Relaxed surfaces of Ni5O6 (C2/m)

Miller indices refer to the conventional cell with roughly a = 5.1 Å, b = 8.7 Å, c = 5.1 Å, beta = 110.6°. A slab's termination, or an adsorbate's site, needn't be the most stable one. Unless it was free, the lattice is the bulk crystal's, which may come from another functional.

A (131) slab with O added as an adsorbate (25 Ni and 31 O atoms, net moment 2.6 μB), relaxed in RPBE with the first 32 atoms held:
56
Lattice="6.5776 0 0 2.7245 8.1491 0 0 0 22.7324" pbc="T T F"
O 4.622 1.018 5.662
Ni 6.338 0.094 6.042
Ni 5.23 2.864 5.969
Ni 1.472 4.176 5.991
O 8.39 6.294 5.972
Ni 6.527 6.744 5.969
Ni 2.737 1.383 6.054
O 3.242 3.225 6.068
O 6.134 4.668 6.106
O 4.857 7.725 6.09
O 0.789 1.981 6.155
O 1.426 4.215 7.982
Ni 2.077 6.125 7.959
Ni 4.729 7.497 7.987
O 2.892 7.989 8
O 2.502 1.547 8.149
Ni 7.273 2.1 8.074
O 5.506 2.925 8.092
Ni 3.276 3.431 8.085
Ni 6.003 4.775 8.054
O 6.499 6.631 8.062
O 3.914 5.341 8.224
O 4.707 7.544 9.907
O 7.138 1.863 10.01
Ni 0 0 10.116
Ni 2.675 1.358 10.12
Ni 5.351 2.704 10.095
O 5.795 4.899 10.062
Ni 3.952 5.445 10.137
Ni 6.627 6.791 10.113
O 3.508 3.25 10.17
O 2.164 6.286 10.222
O 4.592 0.597 10.343
O 5.418 2.812 12.006
O 3.884 5.245 12.03
O 6.753 6.628 12.12
O 2.765 1.559 12.152
Ni 3.345 3.415 12.163
Ni 5.988 4.747 12.228
Ni 2.047 6.082 12.199
O 6.391 0.126 12.266
Ni 4.527 0.623 12.264
Ni 7.243 2.061 12.268
O 7.914 4.051 12.398
O 3.368 3.401 14.107
O 4.289 0.439 14.152
O 6.012 4.897 14.243
O 8.452 6.507 14.18
Ni 6.45 6.772 14.241
Ni 3.145 8.083 14.206
Ni 2.78 1.507 14.273
O 0.892 1.843 14.29
Ni 1.327 3.823 14.4
Ni 4.135 5.097 14.629
O 4.607 6.925 14.731
O 2.311 5.416 15.089

A (131) slab (25 Ni and 30 O atoms, net moment 0.4 μB), relaxed in RPBE with the first 32 atoms held:
55
Lattice="6.5776 0 0 2.7245 8.1491 0 0 0 22.7324" pbc="T T F"
O 4.622 1.018 5.662
Ni 6.338 0.094 6.042
Ni 5.23 2.864 5.969
Ni 1.472 4.176 5.991
O 8.39 6.294 5.972
Ni 6.527 6.744 5.969
Ni 2.737 1.383 6.054
O 3.242 3.225 6.068
O 6.134 4.668 6.106
O 4.857 7.725 6.09
O 0.789 1.981 6.155
O 1.426 4.215 7.982
Ni 2.077 6.125 7.959
Ni 4.729 7.497 7.987
O 2.892 7.989 8
O 2.502 1.547 8.149
Ni 7.273 2.1 8.074
O 5.506 2.925 8.092
Ni 3.276 3.431 8.085
Ni 6.003 4.775 8.054
O 6.499 6.631 8.062
O 3.914 5.341 8.224
O 4.707 7.544 9.907
O 7.138 1.863 10.01
Ni 0 0 10.116
Ni 2.675 1.358 10.12
Ni 5.351 2.704 10.095
O 5.795 4.899 10.062
Ni 3.952 5.445 10.137
Ni 6.627 6.791 10.113
O 3.508 3.25 10.17
O 2.164 6.286 10.222
O 4.595 0.606 10.324
O 5.387 2.808 12.009
Ni 6.026 4.717 12.148
O 3.796 5.225 12.141
O 6.8 6.602 12.084
O 6.41 0.161 12.231
Ni 4.573 0.653 12.245
O 2.803 1.518 12.171
Ni 3.299 3.375 12.178
Ni 2.029 6.049 12.158
Ni 7.224 2.025 12.273
O 7.877 3.934 12.251
O 4.446 0.425 14.142
O 3.168 3.48 14.127
O 8.513 6.165 14.076
Ni 7.831 3.975 14.241
O 6.061 4.924 14.165
Ni 6.567 6.766 14.178
Ni 2.97 8.055 14.188
Ni 2.775 1.405 14.262
O 0.912 1.856 14.26
Ni 4.075 5.285 14.263
O 4.681 7.131 14.568
